Relaxed point defects in La15AgO24 (I4/m)

Each is one defect in a periodic cell, named by the atoms that it adds and removes. Nearby atoms may have rearranged, and its site needn't be the most stable one. Unless it was free, the lattice is the bulk crystal's, which may come from another functional.

One O vacancy (Ag2La30O47, charge +2), loosely relaxed in r2SCAN:
79
Lattice="0 0 9.5598 0 -11.9331 0 11.9331 0 0" pbc="T T T"
La 9.055 -9.373 0.045
O 4.278 -7.101 0.044
O 9.978 -7.133 0.011
Ag 5.967 -5.99 0.024
O 7.161 -2.024 0.028
O 1.954 -4.766 0.116
O 4.806 -4.342 0.121
O 10.636 -4.455 1.311
O 1.429 -1.447 1.443
O 4.454 -1.345 1.428
O 7.501 -10.587 1.472
O 10.359 -1.472 1.519
O 10.539 -10.428 1.568
O 1.732 -10.159 1.697
La 5.848 -8.847 1.968
La 8.928 -6.081 1.966
La 3.246 -5.673 1.965
La 6.115 -3.06 1.99
La 11.852 -2.935 2.704
La 9.027 -11.842 2.805
La 2.927 -0.117 2.794
La 0.064 -9.244 3.019
O 7.428 -7.528 3.207
O 4.371 -7.378 3.213
O 7.548 -4.538 3.245
O 4.675 -10.428 3.307
O 10.509 -7.367 3.291
O 1.569 -4.689 3.338
O 4.544 -4.366 3.301
O 7.325 -1.518 3.337
O 10.724 -3.975 4.601
O 1.653 -10.857 4.729
O 1.103 -1.726 4.727
O 3.947 -1.229 4.731
O 7.977 -10.705 4.762
La 3.427 -8.881 4.752
La 8.857 -8.506 4.756
O 1.204 -7.996 4.776
La 5.98 -5.956 4.77
La 8.514 -3.083 4.798
Ag 11.93 -0.055 4.798
La 5.973 -0.012 4.836
O 10.821 -10.304 4.872
La 11.913 -5.97 4.853
La 3.02 -3.431 4.859
O 10.254 -1.153 4.881
O 7.348 -7.523 6.217
O 4.572 -10.44 6.283
O 4.356 -7.399 6.313
O 10.424 -7.337 6.348
O 7.46 -4.589 6.268
O 7.354 -1.523 6.338
O 1.405 -4.644 6.426
O 4.496 -4.409 6.361
La 11.717 -2.78 6.636
La 9.073 -11.752 6.735
La 2.857 -0.168 6.704
La 0.132 -9.053 6.839
La 5.846 -8.85 7.547
La 8.702 -6.158 7.606
La 6.106 -3.116 7.605
La 3.127 -5.845 7.651
O 10.406 -4.374 7.879
O 1.39 -1.591 7.977
O 4.449 -1.389 8.016
O 1.599 -10.543 8.067
O 7.514 -10.519 8.055
O 10.535 -10.358 8.084
O 10.393 -1.361 8.074
O 1.362 -7.512 8.272
La 11.814 -5.729 9.15
O 4.808 -9.945 9.529
La 2.677 -9.127 9.485
O 7.104 -7.643 9.456
O 7.63 -4.865 9.545
La 9.341 -2.879 9.514
La 2.896 -2.522 9.511
La 6.003 -0.009 9.505
La 11.871 -0.049 9.518

One Ag vacancy (AgLa30O48, charge -3), loosely relaxed in r2SCAN:
79
Lattice="0 0 9.5598 0 -11.9331 0 11.9331 0 0" pbc="T T T"
La 9.033 -9.422 0
O 4.28 -7.069 0.001
La 11.93 -5.967 0.017
O 4.865 -4.28 0
La 2.902 -2.515 0.004
O 7.486 -10.565 1.487
O 1.56 -10.535 1.508
O 10.533 -10.375 1.513
O 1.374 -7.493 1.5
O 10.56 -4.438 1.502
O 1.403 -1.556 1.514
O 4.447 -1.365 1.488
O 10.375 -1.399 1.51
La 5.832 -8.844 1.963
La 8.843 -6.1 1.963
La 3.094 -5.832 1.963
La 6.098 -3.088 1.964
La 9.156 -11.783 2.921
La 0.153 -9.17 2.929
La 11.786 -2.76 2.932
La 2.777 -0.149 2.924
O 7.378 -7.51 3.232
O 4.424 -7.378 3.237
O 7.511 -4.554 3.234
O 4.555 -4.422 3.234
O 4.637 -10.448 3.26
O 10.449 -7.304 3.254
O 1.486 -4.63 3.257
O 7.297 -1.486 3.26
O 1.952 -10.744 4.769
O 7.941 -10.685 4.777
O 10.743 -9.982 4.783
La 3.45 -8.915 4.777
La 8.912 -8.484 4.773
O 1.248 -7.942 4.783
La -0.001 -5.967 4.761
La 5.967 -5.966 4.778
O 10.687 -3.99 4.783
La 3.02 -3.447 4.775
La 8.482 -3.02 4.779
O 1.192 -1.951 4.787
O 3.994 -1.247 4.778
O 9.982 -1.19 4.765
La 5.969 -0.001 4.781
O 4.634 -10.45 6.293
O 7.381 -7.509 6.319
O 4.422 -7.381 6.321
O 10.448 -7.299 6.289
O 1.487 -4.639 6.289
O 7.511 -4.554 6.323
O 4.553 -4.424 6.32
O 7.3 -1.487 6.295
La 9.164 -11.784 6.627
La 0.149 -9.157 6.636
La 11.79 -2.779 6.637
La 2.767 -0.15 6.627
La 5.834 -8.845 7.588
La 8.85 -6.097 7.59
La 3.086 -5.837 7.591
La 6.098 -3.09 7.592
O 1.561 -10.53 8.042
O 10.532 -10.377 8.046
O 10.373 -1.404 8.04
O 7.492 -10.563 8.06
O 1.363 -7.487 8.074
O 10.571 -4.445 8.073
O 1.403 -1.559 8.05
O 4.441 -1.371 8.062
O 4.757 -9.917 9.555
La 2.515 -9.032 9.557
O 7.069 -7.655 9.556
O 9.915 -7.179 9.555
Ag 5.968 -5.967 9.558
O 7.655 -4.865 9.557
O 2.017 -4.758 9.555
La 9.421 -2.901 9.558
O 7.178 -2.019 9.558
La 0 0 9.557
La 5.968 -0.002 9.55

One Ag vacancy (AgLa30O48, charge -2, atomic moments summing to 0.9 μB), loosely relaxed in r2SCAN:
79
Lattice="0 0 9.5598 0 -11.9331 0 11.9331 0 0" pbc="T T T"
O 7.069 -7.656 0
O 4.279 -7.069 0
Ag 5.967 -5.968 0
La 11.93 -5.967 0.014
O 4.866 -4.28 -0.001
O 7.486 -10.568 1.49
O 1.563 -10.537 1.509
O 10.53 -10.373 1.515
O 1.372 -7.494 1.501
O 10.563 -4.438 1.502
O 1.404 -1.561 1.514
O 4.445 -1.365 1.49
O 10.372 -1.398 1.509
La 5.833 -8.85 1.961
La 8.851 -6.099 1.962
La 3.086 -5.834 1.962
La 6.098 -3.085 1.96
La 9.145 -11.779 2.901
La 0.159 -9.162 2.908
La 11.778 -2.769 2.911
La 2.787 -0.155 2.903
O 7.381 -7.509 3.244
O 7.513 -4.548 3.246
O 4.552 -4.424 3.244
O 4.625 -10.443 3.269
O 4.422 -7.385 3.25
O 10.445 -7.318 3.26
O 1.49 -4.616 3.26
O 7.307 -1.492 3.267
O 1.902 -10.722 4.773
O 7.944 -10.696 4.774
O 10.725 -10.02 4.784
La 3.448 -8.916 4.776
La 8.908 -8.491 4.778
O 1.24 -7.942 4.782
La 0 -5.966 4.764
La 5.968 -5.966 4.777
O 10.694 -3.99 4.782
La 3.025 -3.439 4.779
La 8.486 -3.017 4.776
O 1.21 -1.911 4.785
O 3.989 -1.236 4.778
O 10.031 -1.211 4.767
La 5.969 -0.002 4.786
O 4.621 -10.442 6.291
O 7.381 -7.505 6.312
O 4.42 -7.387 6.309
O 10.444 -7.308 6.286
O 1.492 -4.625 6.286
O 7.515 -4.546 6.308
O 4.553 -4.426 6.308
O 7.314 -1.493 6.292
La 9.154 -11.775 6.645
La 0.151 -9.148 6.655
La 11.785 -2.787 6.654
La 2.779 -0.159 6.65
La 5.835 -8.846 7.595
La 8.857 -6.098 7.593
La 3.082 -5.835 7.593
La 6.098 -3.089 7.595
O 1.564 -10.531 8.039
O 10.532 -10.375 8.045
O 1.403 -1.562 8.047
O 10.371 -1.403 8.037
O 7.493 -10.562 8.055
O 1.364 -7.487 8.069
O 10.571 -4.443 8.069
O 4.443 -1.37 8.057
La 5.968 -0.001 9.547
O 4.759 -9.916 9.556
La 9.035 -9.416 9.558
La 2.518 -9.034 9.558
O 9.915 -7.178 9.556
O 7.655 -4.866 9.557
O 2.017 -4.759 9.556
La 9.416 -2.9 9.557
La 2.901 -2.522 9.558
O 7.175 -2.019 9.558
La 0.001 0 9.556

One La vacancy (Ag2La29O48, charge -3), loosely relaxed in r2SCAN:
79
Lattice="0 0 9.5598 0 -11.9331 0 11.9331 0 0" pbc="T T T"
La 5.932 -11.922 0.021
La 9.041 -9.391 0.009
La 11.92 -11.876 0.071
O 4.884 -4.245 0.109
La 2.43 -9.033 0.294
La 0.035 -6.048 0.303
O 10.392 -10.549 1.378
O 1.6 -10.744 1.492
O 7.426 -10.571 1.504
O 10.517 -4.434 1.543
O 1.394 -1.668 1.478
O 10.337 -1.469 1.52
O 4.422 -1.396 1.529
O 1.547 -7.261 1.716
La 5.817 -8.834 1.924
La 8.74 -6.1 1.894
La 3.231 -5.722 1.854
La 6.109 -3.069 1.971
La 9.096 -11.773 2.8
La 11.761 -2.83 2.846
La 2.77 -0.217 2.845
O 4.541 -10.452 3.19
O 7.362 -7.543 3.222
O 4.42 -7.374 3.191
O 10.283 -7.128 3.223
O 1.557 -4.514 3.161
O 7.537 -4.518 3.241
O 4.616 -4.386 3.338
O 7.34 -1.494 3.271
La 0.065 -6.092 4.457
La 5.962 -11.91 4.731
O 7.948 -10.696 4.739
La 3.361 -8.86 4.681
La 9.008 -8.495 4.67
O 1.156 -1.609 4.66
O 10.291 -1.143 4.721
Ag 0.001 -11.889 4.844
La 5.987 -6.003 4.787
O 10.736 -4.044 4.801
La 3.076 -3.415 4.792
La 8.525 -3.053 4.767
O 3.987 -1.222 4.865
O 1.659 -10.738 5.015
O 10.712 -10.346 5.122
O 1.617 -7.533 5.509
O 10.514 -7.334 6.136
O 1.478 -4.579 6.134
O 4.617 -10.391 6.188
O 4.507 -7.423 6.181
O 7.317 -1.528 6.238
O 7.493 -7.559 6.261
O 7.53 -4.545 6.26
O 4.485 -4.455 6.363
La 9.101 -11.742 6.715
La 11.792 -2.951 6.725
La 0.2 -9.062 6.8
La 2.887 -0.065 6.811
La 2.806 -6.089 7.333
La 8.973 -6.112 7.506
La 5.824 -8.827 7.555
La 6.1 -3.125 7.584
O 1.465 -1.608 7.951
O 10.337 -1.453 7.976
O 7.46 -10.584 8.064
O 10.508 -10.363 8.077
O 10.596 -4.447 8.104
O 4.488 -1.361 8.092
O 1.579 -10.495 8.15
O 1.204 -7.576 8.398
O 1.983 -4.788 9.372
O 7.64 -4.842 9.433
O 4.718 -9.913 9.505
O 7.042 -7.645 9.521
O 9.9 -7.153 9.478
O 4.273 -7.063 9.462
Ag 5.948 -5.953 9.483
La 9.393 -2.914 9.531
La 2.877 -2.603 9.501
O 7.17 -1.991 9.551

One interstitial O atom (Ag2La30O49, charge -2), loosely relaxed in r2SCAN:
81
Lattice="0 0 9.5598 0 -11.9331 0 11.9331 0 0" pbc="T T T"
O 4.75 -9.916 0.027
O 4.287 -7.055 0.007
Ag 5.983 -5.966 0.022
O 2.058 -4.787 0.012
La 2.939 -2.566 0.028
La 9.011 -9.369 0.051
O 9.888 -7.162 0.096
O 7.67 -4.867 0.079
La 9.423 -2.887 0.077
O 10.619 -1.222 1.31
O 7.431 -10.639 1.422
O 10.888 -4.599 1.392
O 4.481 -1.335 1.416
O 1.553 -10.505 1.503
O 1.355 -7.509 1.454
O 10.413 -10.304 1.63
O 1.52 -1.623 1.582
La 5.847 -8.843 1.973
La 3.06 -5.819 1.994
La 6.234 -3.093 1.991
La 8.944 -5.91 2.08
O 8.982 -2.945 2.412
La 8.953 -0.081 2.689
La 0.117 -9.06 2.811
La 11.648 -2.867 2.79
La 2.908 -0.148 2.79
O 7.487 -7.595 3.158
O 4.453 -4.34 3.197
O 4.614 -10.393 3.325
O 4.414 -7.395 3.274
O 10.46 -7.269 3.358
O 1.484 -4.637 3.365
O 6.998 -1.376 3.395
O 7.291 -4.734 3.452
O 8.013 -10.748 4.685
La 8.889 -8.544 4.737
La 8.47 -3.077 4.713
O 10.233 -1.097 4.71
O 1.683 -10.844 4.772
La 3.411 -8.884 4.796
O 1.223 -7.987 4.755
La 0.031 -5.967 4.845
La 5.931 -5.984 4.809
O 10.682 -3.998 4.797
La 3.024 -3.403 4.751
O 1.057 -1.701 4.805
O 3.908 -1.183 4.769
Ag 11.92 0 4.763
La 5.951 -11.893 4.896
O 10.861 -10.224 4.857
O 4.528 -10.397 6.342
O 7.378 -7.56 6.253
O 4.375 -7.399 6.328
O 10.43 -7.364 6.341
O 1.512 -4.589 6.329
O 4.552 -4.386 6.272
O 7.347 -1.475 6.313
O 7.526 -4.576 6.375
La 9.085 -11.769 6.722
La 0.15 -9.087 6.734
La 2.827 -0.171 6.728
La 11.751 -2.865 6.751
La 5.815 -8.811 7.608
La 8.812 -6.135 7.621
La 3.145 -5.792 7.609
La 6.148 -3.099 7.593
O 1.597 -10.497 8.011
O 7.468 -10.535 8.002
O 1.445 -7.502 8.001
O 10.547 -4.49 8.033
O 4.453 -1.38 8.011
O 10.36 -1.403 7.963
O 10.524 -10.346 8.09
O 1.415 -1.574 8.068
La 0.013 -6.006 9.445
La 0.039 -11.916 9.528
La 2.566 -9.018 9.544
O 7.043 -7.675 9.491
O 4.911 -4.265 9.538
La 5.938 -0.004 9.489
O 7.218 -1.968 9.553

One interstitial O atom (Ag2La30O49, charge -1, atomic moments summing to 0.9 μB), relaxed in r2SCAN:
81
Lattice="0 0 9.5598 0 -11.9331 0 11.9331 0 0" pbc="T T T"
O 4.751 -9.908 0.036
La 9.012 -9.384 0.039
Ag 5.993 -5.957 0.02
O 7.686 -4.866 0.035
O 2.057 -4.78 0.009
La 2.92 -2.554 0.021
O 7.199 -1.97 0
O 9.917 -7.187 0.076
O 10.86 -4.598 1.344
O 7.429 -10.625 1.432
O 1.367 -7.512 1.444
O 10.471 -1.35 1.383
O 4.46 -1.328 1.421
O 1.539 -10.524 1.507
O 10.415 -10.359 1.622
O 1.46 -1.612 1.568
La 5.841 -8.843 1.981
La 8.962 -5.981 2.031
La 3.075 -5.824 1.978
La 6.204 -3.034 1.998
O 8.996 -2.92 2.391
La 0.123 -9.065 2.803
La 11.696 -2.934 2.784
La 2.894 -0.144 2.802
La 8.927 -0.005 2.751
O 7.478 -7.546 3.168
O 4.509 -4.355 3.21
O 4.6 -10.391 3.342
O 4.427 -7.377 3.271
O 10.466 -7.286 3.349
O 1.507 -4.641 3.357
O 7.444 -4.602 3.389
O 7.021 -1.381 3.448
O 7.982 -10.722 4.702
La 8.887 -8.524 4.745
O 1.215 -7.994 4.748
O 1.662 -10.842 4.78
La 3.417 -8.863 4.796
La 5.963 -5.953 4.782
O 10.702 -3.997 4.782
La 3.047 -3.413 4.76
La 8.507 -3.028 4.813
O 1.063 -1.702 4.792
O 3.907 -1.187 4.773
O 10.215 -1.098 4.76
Ag 11.908 -0.009 4.766
La 5.934 -11.893 4.932
O 10.835 -10.241 4.852
La 0.03 -5.978 4.857
O 7.376 -7.532 6.243
O 4.42 -7.357 6.288
O 10.435 -7.379 6.341
O 1.525 -4.589 6.327
O 4.57 -4.393 6.263
O 4.501 -10.38 6.368
O 7.537 -4.552 6.361
O 7.353 -1.473 6.362
La 9.093 -11.752 6.73
La 0.152 -9.11 6.731
La 11.78 -2.862 6.724
La 2.805 -0.171 6.732
La 5.812 -8.786 7.613
La 8.808 -6.152 7.613
La 3.161 -5.796 7.607
La 6.119 -3.108 7.616
O 7.463 -10.521 7.999
O 1.464 -7.519 7.977
O 10.548 -4.498 7.983
O 4.441 -1.379 8.01
O 10.363 -1.419 7.981
O 1.546 -10.543 8.054
O 10.525 -10.37 8.101
O 1.396 -1.573 8.076
La 0.031 -6.008 9.417
La 5.934 -11.924 9.477
La 2.551 -9.035 9.546
O 7.066 -7.659 9.5
O 4.903 -4.266 9.549
La 9.394 -2.939 9.525
O 4.306 -7.058 9.558
La 0.014 -0.01 9.55

One interstitial Ag atom (Ag3La30O48, charge +3), loosely relaxed in r2SCAN:
81
Lattice="0 0 9.5598 0 -11.9331 0 11.9331 0 0" pbc="T T T"
O 7.111 -7.64 0.008
O 9.919 -7.211 0.008
O 4.32 -7.118 -0.001
Ag 5.978 -5.983 0.001
La 9.376 -2.941 0.008
O 7.257 -2.022 0.028
La 2.588 -9.079 0.101
O 4.858 -4.321 0.072
La 0.037 -6.051 0.159
O 1.402 -1.468 1.424
O 10.309 -1.438 1.436
O 7.468 -10.57 1.47
O 10.537 -10.411 1.514
O 4.44 -1.383 1.491
O 1.538 -10.493 1.577
O 10.659 -4.564 1.6
O 1.269 -7.282 1.916
La 8.705 -6.195 1.91
La 3.265 -5.744 1.902
La 5.811 -8.864 1.978
La 6.117 -3.085 1.988
La 8.99 -11.815 2.786
La 0.056 -9.209 2.838
La 11.798 -2.635 2.794
La 2.907 -0.155 2.804
O 1.674 -4.326 3.067
O 10.307 -7.471 3.185
O 7.551 -4.567 3.25
O 4.555 -10.397 3.308
O 7.343 -7.564 3.302
O 4.387 -7.385 3.259
O 4.615 -4.41 3.337
O 7.347 -1.537 3.308
La 0.01 -5.843 3.712
O 10.826 -3.983 4.637
O 1.167 -1.56 4.738
O 10.328 -1.135 4.721
Ag 11.929 -11.859 4.794
O 7.973 -10.748 4.762
O 1.574 -10.586 4.847
O 10.783 -10.219 4.818
La 3.395 -8.834 4.767
La 8.834 -8.56 4.795
La 5.977 -5.992 4.791
La 3.127 -3.414 4.784
La 8.545 -3.125 4.767
O 3.964 -1.225 4.769
La 5.966 -0.016 4.809
O 1.039 -7.386 5.274
O 4.561 -10.395 6.225
O 7.409 -7.575 6.346
O 4.431 -7.424 6.274
O 1.471 -4.699 6.268
O 7.552 -4.569 6.312
O 7.312 -1.549 6.257
O 4.523 -4.422 6.358
O 10.422 -7.434 6.455
Ag 0.025 -6.111 6.557
La 11.803 -2.821 6.602
La 9.024 -11.863 6.736
La 0.187 -9.218 6.815
La 2.891 -0.159 6.757
La 5.807 -8.88 7.591
La 3.153 -5.905 7.609
La 6.121 -3.118 7.598
La 8.73 -6.181 7.658
O 10.877 -4.834 7.776
O 10.295 -1.635 7.934
O 7.474 -10.604 8.043
O 10.538 -10.488 8.039
O 1.411 -1.605 7.966
O 1.615 -10.558 8.132
O 4.456 -1.384 8.054
O 1.352 -7.58 8.267
La 9.037 -9.434 9.534
O 7.652 -4.856 9.539
O 2.047 -4.826 9.486
La 2.891 -2.576 9.528
La 0.03 -0.023 9.525
La 5.97 -0.036 9.54
O 4.74 -9.971 9.553

One interstitial Ag atom (Ag3La30O48, charge +2, atomic moments summing to 0.9 μB), loosely relaxed in r2SCAN:
81
Lattice="0 0 9.5598 0 -11.9331 0 11.9331 0 0" pbc="T T T"
O 4.72 -9.959 0.004
O 7.642 -4.853 0.027
O 7.248 -2.013 0.004
La 2.559 -9.043 0.067
O 9.923 -7.187 0.056
O 4.85 -4.316 0.068
La 0.018 -5.993 0.223
O 7.48 -10.573 1.446
O 10.34 -1.434 1.427
O 10.532 -10.392 1.523
O 1.408 -1.469 1.45
O 4.467 -1.374 1.481
O 1.586 -10.45 1.59
O 10.637 -4.524 1.627
O 1.288 -7.285 1.85
La 3.269 -5.743 1.87
La 5.824 -8.876 1.972
La 8.738 -6.17 1.961
La 6.147 -3.083 1.973
La 9.011 -11.812 2.773
La 11.781 -2.674 2.803
La 2.921 -0.137 2.795
La 0.093 -9.186 2.872
O 1.671 -4.354 3.042
O 4.39 -7.385 3.223
O 10.344 -7.429 3.239
O 4.6 -10.416 3.298
O 7.353 -7.564 3.292
O 7.541 -4.567 3.284
O 4.61 -4.401 3.296
O 7.358 -1.538 3.312
La 0.118 -5.889 3.874
O 7.977 -10.74 4.744
La 3.38 -8.832 4.745
O 10.819 -4.023 4.692
O 10.305 -1.163 4.703
Ag -0.001 -11.923 4.786
O 1.612 -10.712 4.831
O 10.792 -10.273 4.819
La 8.834 -8.544 4.814
La 5.975 -5.983 4.789
La 3.122 -3.406 4.754
La 8.547 -3.126 4.788
O 1.153 -1.634 4.758
O 3.97 -1.218 4.761
La 5.972 -0.008 4.817
O 1.099 -7.743 4.999
O 4.564 -10.405 6.24
O 1.475 -4.721 6.164
O 7.351 -7.544 6.312
O 4.394 -7.412 6.26
O 7.546 -4.566 6.335
O 4.53 -4.406 6.332
O 7.333 -1.541 6.271
O 10.331 -7.527 6.509
La 11.806 -2.877 6.647
La 9.049 -11.84 6.731
Ag 11.907 -6.139 6.719
La 2.887 -0.155 6.746
La 0.18 -9.222 6.76
La 5.786 -8.858 7.589
La 3.13 -5.865 7.577
La 6.122 -3.109 7.6
La 8.72 -6.187 7.685
O 7.479 -10.572 8.018
O 10.678 -4.616 8.009
O 1.421 -1.604 7.983
O 10.345 -1.552 7.956
O 1.611 -10.543 8.113
O 10.541 -10.489 8.054
O 4.464 -1.38 8.053
O 1.317 -7.525 8.197
La 9.055 -9.412 9.529
O 7.104 -7.638 9.53
O 4.306 -7.106 9.506
O 2.026 -4.787 9.45
La 9.404 -2.956 9.529
La 2.897 -2.555 9.544
La 0.006 -0.033 9.521
La 5.981 -0.019 9.518
Ag 5.972 -5.979 9.555

One interstitial La atom (Ag2La31O48, charge +3), loosely relaxed in r2SCAN:
81
Lattice="0 0 9.5598 0 -11.9331 0 11.9331 0 0" pbc="T T T"
La 9.047 -9.434 0.03
La 2.536 -9.001 0.004
O 7.118 -7.623 0.014
O 9.911 -7.195 0.004
O 4.325 -7.132 0.035
Ag 5.971 -5.981 0.018
O 2.03 -4.767 0.025
O 7.619 -4.831 0.02
O 4.824 -4.34 0.01
La 9.411 -2.96 0.013
La 2.897 -2.528 0.01
O 7.283 -1.992 0.002
La 0.003 -0.018 0.013
La 5.974 -0.019 0.038
La 0.006 -5.986 0.052
O 7.464 -10.576 1.533
O 1.59 -10.457 1.507
O 10.54 -10.493 1.518
O 1.406 -1.487 1.516
O 10.351 -1.52 1.53
O 4.473 -1.39 1.524
O 1.242 -7.324 1.688
O 10.7 -4.648 1.687
La 8.652 -6.24 1.901
La 3.284 -5.725 1.913
La 5.751 -8.862 1.981
La 6.184 -3.103 1.979
La 9.019 -11.852 2.812
La 2.919 -0.113 2.811
La 0.102 -9.28 2.868
La 11.852 -2.696 2.876
O 10.24 -7.588 3.1
O 1.694 -4.4 3.135
O 4.559 -10.391 3.315
O 7.281 -7.559 3.279
O 4.35 -7.378 3.284
O 7.598 -4.58 3.272
O 4.654 -4.397 3.286
O 7.383 -1.581 3.315
La 11.925 -5.996 3.354
O 7.981 -10.788 4.806
O 1.577 -10.694 4.772
O 10.753 -10.338 4.786
La 3.328 -8.782 4.798
La 8.774 -8.58 4.782
O 0.972 -7.732 4.811
La 5.973 -5.977 4.794
O 10.977 -4.234 4.813
La 3.168 -3.38 4.806
La 8.619 -3.181 4.796
O 1.192 -1.62 4.785
O 10.368 -1.268 4.797
O 3.967 -1.175 4.799
Ag 0.006 -0.014 4.788
La 5.978 -0.019 4.753
O 4.586 -10.396 6.229
O 7.367 -1.576 6.233
O 7.286 -7.561 6.3
O 4.329 -7.394 6.339
La 0.012 -5.969 6.338
O 7.612 -4.567 6.331
O 4.661 -4.404 6.305
O 10.238 -7.564 6.451
O 1.71 -4.374 6.484
La 0.087 -9.277 6.708
La 11.851 -2.671 6.711
La 8.994 -11.859 6.785
La 2.949 -0.107 6.783
La 5.761 -8.884 7.591
La 6.184 -3.081 7.597
La 8.648 -6.238 7.685
La 3.304 -5.719 7.698
O 1.242 -7.318 7.943
O 10.711 -4.632 7.945
O 1.605 -10.434 8.039
O 7.471 -10.582 8.094
O 10.528 -10.481 8.07
O 1.41 -1.468 8.07
O 10.345 -1.516 8.06
O 4.477 -1.377 8.085
O 4.662 -9.976 9.555

O in place of one Ag atom (AgLa30O49, charge -1), loosely relaxed in r2SCAN:
80
Lattice="0 0 9.5598 0 -11.9331 0 11.9331 0 0" pbc="T T T"
La 9.03 -9.364 0.004
O 9.926 -7.158 -0.001
O 4.293 -7.067 0.002
O 7.663 -4.856 0.001
O 2.023 -4.747 0.001
La 2.924 -2.514 0.002
La 5.906 -0.007 0.036
O 1.554 -10.521 1.508
O 7.473 -10.543 1.498
O 10.511 -10.346 1.516
O 1.351 -7.51 1.487
O 10.579 -4.472 1.487
O 1.403 -1.542 1.486
O 4.449 -1.372 1.518
O 10.358 -1.412 1.521
La 5.804 -8.816 1.959
La 8.857 -6.101 1.967
La 3.095 -5.826 1.96
La 6.1 -3.093 1.951
La 9.048 -11.769 2.758
La 0.196 -9.107 2.827
La 11.853 -2.818 2.865
La 2.738 -0.156 2.952
O 4.41 -7.372 3.236
O 4.565 -4.424 3.227
O 4.618 -10.438 3.252
O 7.384 -7.517 3.264
O 10.418 -7.374 3.293
O 1.479 -4.672 3.272
O 7.53 -4.54 3.266
O 7.349 -1.508 3.267
La 5.949 -11.919 4.741
O 11.279 -11.816 4.749
O 1.931 -10.729 4.798
O 7.95 -10.7 4.792
O 10.683 -10.426 4.771
La 3.429 -8.908 4.774
La 8.827 -8.508 4.779
O 1.163 -7.962 4.772
La 5.943 -5.975 4.778
La 11.907 -5.965 4.801
O 10.683 -3.886 4.769
La 3.033 -3.457 4.779
La 8.476 -3.061 4.774
O 1.207 -1.974 4.754
O 3.996 -1.245 4.792
O 10.208 -0.947 4.792
O 4.636 -10.439 6.279
O 7.386 -7.518 6.293
O 4.412 -7.374 6.317
O 10.417 -7.381 6.273
O 1.48 -4.658 6.298
O 7.528 -4.538 6.286
O 4.566 -4.422 6.33
O 7.335 -1.508 6.261
La 2.779 -0.145 6.63
La 0.201 -9.132 6.716
La 11.851 -2.792 6.67
La 9.013 -11.773 6.813
La 5.807 -8.834 7.589
La 8.845 -6.098 7.589
La 3.107 -5.825 7.598
La 6.099 -3.073 7.599
O 10.499 -10.342 8.031
O 1.363 -7.519 8.045
O 10.575 -4.465 8.04
O 10.362 -1.409 8.032
O 7.465 -10.551 8.098
O 1.551 -10.525 8.061
O 1.415 -1.548 8.058
O 4.459 -1.356 8.078
O 4.753 -9.901 9.55
La 0.005 -5.939 9.53
La 2.534 -9.033 9.559
O 7.083 -7.642 9.556
Ag 5.977 -5.959 9.557
O 4.876 -4.274 9.555
La 9.416 -2.917 9.552
O 7.197 -1.983 9.551
La 0.01 -0.001 9.555

O in place of one Ag atom (AgLa30O49, charge -3), loosely relaxed in r2SCAN:
80
Lattice="0 0 9.5598 0 -11.9331 0 11.9331 0 0" pbc="T T T"
La 2.516 -9.03 -0.001
O 9.918 -7.166 -0.001
O 4.289 -7.074 0.001
Ag 5.965 -5.96 0
O 2.02 -4.747 0
O 7.495 -10.568 1.481
O 1.569 -10.526 1.515
O 10.517 -10.365 1.502
O 1.365 -7.48 1.48
O 10.558 -4.427 1.481
O 1.403 -1.555 1.513
O 4.451 -1.366 1.492
O 10.377 -1.398 1.505
La 5.836 -8.842 1.959
La 8.845 -6.097 1.956
La 3.083 -5.837 1.964
La 6.094 -3.085 1.954
La 9.136 -11.789 2.87
La 0.153 -9.127 2.92
La 11.792 -2.778 2.931
La 2.768 -0.148 2.936
O 7.372 -7.515 3.222
O 4.431 -7.382 3.231
O 10.439 -7.246 3.238
O 7.481 -4.577 3.241
O 4.559 -4.428 3.226
O 4.663 -10.456 3.261
O 1.49 -4.63 3.259
O 7.328 -1.519 3.278
La 5.985 -11.926 4.782
O 1.969 -10.742 4.784
O 7.991 -10.701 4.774
O 10.815 -9.691 4.782
La 3.462 -8.919 4.778
La 8.913 -8.44 4.781
O 1.3 -7.916 4.775
La 0.006 -5.97 4.785
La 5.94 -5.993 4.776
O 10.636 -4.061 4.774
La 3.036 -3.452 4.78
La 8.429 -3.124 4.775
O 1.229 -1.964 4.775
O 10.205 -1.508 4.779
O 4.023 -1.246 4.779
O 10.699 -0.072 4.771
O 4.663 -10.455 6.3
O 7.369 -7.512 6.333
O 4.429 -7.381 6.325
O 10.441 -7.245 6.327
O 1.491 -4.629 6.305
O 7.483 -4.577 6.312
O 4.562 -4.429 6.329
O 7.333 -1.52 6.279
La 0.157 -9.13 6.635
La 11.794 -2.776 6.622
La 2.77 -0.148 6.623
La 9.147 -11.786 6.675
La 5.836 -8.838 7.599
La 8.84 -6.1 7.601
La 3.089 -5.834 7.596
La 6.095 -3.088 7.6
O 1.568 -10.528 8.045
O 10.522 -10.367 8.049
O 1.403 -1.557 8.041
O 10.38 -1.397 8.047
O 7.498 -10.562 8.061
O 1.372 -7.479 8.069
O 10.555 -4.425 8.064
O 4.451 -1.37 8.06
La 0.002 -5.951 9.549
La 0.007 -11.927 9.557
La 5.948 -11.927 9.551
O 4.759 -9.909 9.557
La 9.033 -9.401 9.552
O 7.079 -7.638 9.557
O 7.64 -4.84 9.557
O 4.857 -4.278 9.556
La 9.42 -2.896 9.556
La 2.896 -2.508 9.558
O 7.174 -1.997 9.558
